Relaxed structures: Fm-3m BaTe(100) on Pbam Pb3O4(100)

4 cells of BaTe(100) on 3 of Pb3O4(100), with [01-1] along [010]; the film is strained by +3.9% and −0.5% in the plane and −0.2% along its normal. The learned potential PET-MAD placed the film on the substrate, for up to three pairs of terminations. DFT then relaxed up to 6 Å on each side of the interface, with the rest of the substrate held and the rest of the film rigid, and the same atoms of each slab alone.

The interface (24 Ba, 84 O, 63 Pb and 24 Te atoms), relaxed in r2SCAN+rVV10:
195
Lattice="0 9.8833 0 -10.317 0 0 0 0 56" pbc="T T F"
O -8.593 1.006 6.763
O -5.154 1.006 6.763
O -1.715 1.006 6.763
O -10.315 8.006 6.795
O -6.876 8.006 6.795
O -3.437 8.006 6.795
Pb -10.314 0.054 7.68
Pb -6.875 0.054 7.68
Pb -3.436 0.054 7.68
Pb -8.596 3.101 7.814
Pb -5.157 3.101 7.814
Pb -1.718 3.101 7.814
Pb -8.596 6.942 7.775
Pb -5.157 6.942 7.775
Pb -1.718 6.942 7.775
O -10.315 1.98 8.815
O -6.876 1.98 8.815
O -3.437 1.98 8.815
O -8.597 8.987 8.857
O -5.158 8.987 8.857
O -1.719 8.987 8.857
O -8.598 4.048 10.057
O -5.159 4.048 10.057
O -1.72 4.048 10.057
O -6.881 6.847 10.144
O -3.442 6.847 10.144
O -0.003 6.847 10.144
Pb -8.594 1.833 11.14
Pb -5.155 1.833 11.14
Pb -1.716 1.833 11.14
Pb -6.878 4.949 11.171
Pb -3.439 4.949 11.171
Pb 0 4.949 11.171
Pb -8.601 8.053 11.175
Pb -5.162 8.053 11.175
Pb -1.723 8.053 11.175
O -6.878 3.029 12.174
O -3.439 3.029 12.174
O 0 3.029 12.174
O -8.598 5.833 12.271
O -5.159 5.833 12.271
O -1.72 5.833 12.271
O -8.598 0.891 13.46
O -5.159 0.891 13.46
O -1.72 0.891 13.46
O -6.878 7.971 13.557
O -3.439 7.971 13.557
O 0 7.971 13.557
Pb -8.598 3.094 14.514
Pb -5.159 3.094 14.514
Pb -1.72 3.094 14.514
Pb -6.878 0 14.567
Pb -3.439 0 14.567
Pb 0 0 14.567
Pb -8.598 6.789 14.62
Pb -5.159 6.789 14.62
Pb -1.72 6.789 14.62
O -6.878 1.912 15.578
O -3.439 1.912 15.578
O 0 1.912 15.578
O -8.598 8.992 15.675
O -5.159 8.992 15.675
O -1.72 8.992 15.675
O -8.598 4.051 16.863
O -5.159 4.051 16.863
O -1.72 4.051 16.863
O -6.878 6.854 16.961
O -3.439 6.854 16.961
O 0 6.854 16.961
Pb -8.598 1.848 17.919
Pb -5.159 1.848 17.919
Pb -1.72 1.848 17.919
Pb -6.878 4.942 17.971
Pb -3.439 4.942 17.971
Pb 0 4.942 17.971
Pb -8.598 8.036 18.024
Pb -5.159 8.036 18.024
Pb -1.72 8.036 18.024
O -6.878 3.029 18.982
O -3.439 3.029 18.982
O 0 3.029 18.982
O -8.598 5.833 19.079
O -5.159 5.833 19.079
O -1.72 5.833 19.079
O -8.598 0.891 20.268
O -5.159 0.891 20.268
O -1.72 0.891 20.268
O -6.878 7.971 20.365
O -3.439 7.971 20.365
O 0 7.971 20.365
Pb -8.598 3.094 21.322
Pb -5.159 3.094 21.322
Pb -1.72 3.094 21.322
Pb -6.878 0 21.375
Pb -3.439 0 21.375
Pb 0 0 21.375
Pb -8.598 6.789 21.428
Pb -5.159 6.789 21.428
Pb -1.72 6.789 21.428
O -6.878 1.912 22.386
O -3.439 1.912 22.386
O 0 1.912 22.386
O -8.598 8.992 22.483
O -5.159 8.992 22.483
O -1.72 8.992 22.483
O -8.598 4.051 23.672
O -5.159 4.051 23.672
O -1.72 4.051 23.672
O -6.878 6.854 23.769
O -3.439 6.854 23.769
O 0 6.854 23.769
Pb -1.721 1.831 24.624
Pb -8.591 1.859 24.795
Pb -5.169 1.863 24.8
Pb -10.313 4.948 24.758
Pb -6.878 4.949 24.772
Pb -3.442 4.949 24.759
Pb -1.721 8.036 24.833
Pb -8.592 8.055 24.84
Pb -5.164 8.06 24.831
O -3.415 3.024 25.748
O -0.021 3.023 25.753
O -6.885 3.064 25.817
O -8.617 5.838 25.86
O -5.142 5.835 25.855
O -1.714 5.843 25.888
O -6.873 8.064 26.911
O -1.714 0.803 27.209
O -8.656 0.977 27.211
O -5.105 1.006 27.183
O -3.431 7.971 27.271
O -10.308 7.976 27.363
Pb -1.719 2.982 27.828
Pb -6.87 0.051 28.094
Pb -8.538 6.801 28.147
Pb -5.201 6.817 28.121
Pb -8.644 3.077 28.219
Pb -1.723 6.752 28.176
Pb -5.11 3.089 28.271
Pb -3.451 9.877 28.458
Pb -10.284 9.865 28.597
O -6.882 1.99 29.247
O -3.324 2.03 29.195
O -0.118 2.06 29.191
O -8.365 8.859 29.247
O -5.315 8.888 29.202
O -1.76 8.862 29.442
Te -9.517 5.3 31.364
Te -4.385 5.269 31.379
Ba -1.794 2.675 31.529
Ba -6.918 7.98 31.56
Ba -6.948 2.717 31.803
Ba -1.821 7.795 31.868
Te -9.594 0.313 31.965
Te -4.323 0.354 32.019
Ba -9.527 5.288 35.142
Te -1.787 2.852 35.172
Ba -4.378 5.279 35.15
Te -6.954 7.742 35.162
Ba -9.545 0.345 35.31
Ba -4.364 0.35 35.326
Te -6.961 2.833 35.26
Te -1.794 7.723 35.293
Te -9.533 0.344 38.727
Te -4.374 0.344 38.727
Ba -6.953 2.814 38.727
Ba -1.795 2.814 38.727
Te -9.533 5.285 38.727
Te -4.374 5.285 38.727
Ba -6.953 7.756 38.727
Ba -1.795 7.756 38.727
Ba -9.533 0.344 42.229
Ba -4.374 0.344 42.229
Te -6.953 2.814 42.229
Te -1.795 2.814 42.229
Ba -9.533 5.285 42.229
Ba -4.374 5.285 42.229
Te -6.953 7.756 42.229
Te -1.795 7.756 42.229
Te -9.53 0.349 45.716
Te -4.372 0.349 45.716
Ba -6.946 2.82 45.737
Ba -1.788 2.82 45.737
Te -9.53 5.291 45.716
Te -4.372 5.291 45.716
Ba -6.946 7.762 45.737
Ba -1.788 7.762 45.737
Ba -9.526 0.345 49.119
Ba -4.368 0.345 49.119
Ba -9.526 5.287 49.119
Ba -4.368 5.287 49.119
Te -6.949 2.818 49.198
Te -1.79 2.818 49.198
Te -6.949 7.76 49.198
Te -1.79 7.76 49.198

The strained slab of Fm-3m BaTe(100) alone (24 Ba and 24 Te atoms), relaxed in r2SCAN+rVV10:
48
Lattice="0 9.8833 0 -10.317 0 0 0 0 30.72" pbc="T T F"
Te -9.527 0.345 6.641
Te -4.37 0.345 6.64
Te -9.528 5.287 6.636
Te -4.369 5.287 6.636
Ba -6.946 2.813 6.72
Ba -1.788 2.815 6.717
Ba -6.947 7.756 6.717
Ba -1.788 7.756 6.721
Ba -9.53 0.344 10.103
Ba -4.371 0.344 10.104
Te -6.952 2.817 10.124
Te -1.793 2.818 10.123
Ba -9.528 5.286 10.103
Ba -4.371 5.285 10.104
Te -6.952 7.759 10.124
Te -1.793 7.759 10.125
Te -9.532 0.34 13.613
Te -4.374 0.34 13.613
Ba -6.953 2.811 13.613
Ba -1.795 2.811 13.613
Te -9.532 5.282 13.613
Te -4.374 5.282 13.613
Ba -6.953 7.753 13.613
Ba -1.795 7.753 13.613
Ba -9.532 0.34 17.115
Ba -4.374 0.34 17.115
Te -6.953 2.811 17.115
Te -1.795 2.811 17.115
Ba -9.532 5.282 17.115
Ba -4.374 5.282 17.115
Te -6.953 7.753 17.115
Te -1.795 7.753 17.115
Te -9.53 0.346 20.602
Te -4.372 0.346 20.602
Ba -6.946 2.817 20.623
Ba -1.787 2.817 20.623
Te -9.53 5.288 20.602
Te -4.372 5.288 20.602
Ba -6.946 7.759 20.623
Ba -1.787 7.759 20.623
Ba -9.526 0.342 24.005
Ba -4.368 0.342 24.005
Ba -9.526 5.284 24.005
Ba -4.368 5.284 24.005
Te -6.948 2.815 24.084
Te -1.79 2.815 24.084
Te -6.948 7.757 24.084
Te -1.79 7.757 24.084
